Relaxed structures from a DFT study of the gas-phase addition MoOCl3 + SiH4 → MoH(SiH3O)Cl3

They can include metastable forms and fragments. Learned potentials proposed many of the starting structures.

A free molecule (3 Cl, 4 H, 1 Mo, 1 O and 1 Si atoms, doublet), relaxed in ωB97X-D3(BJ):
10
pbc="F F F"
Mo -0.29 1.004 -0.825
Cl -2.494 0.558 -1.178
Cl 0.233 -0.047 -2.754
Cl 1.464 2.426 -1.117
H -0.989 2.489 -0.687
O 0.065 0.163 0.709
Si 0.432 -1.358 1.34
H -0.814 -1.889 1.93
H 0.913 -2.199 0.223
H 1.479 -1.147 2.361
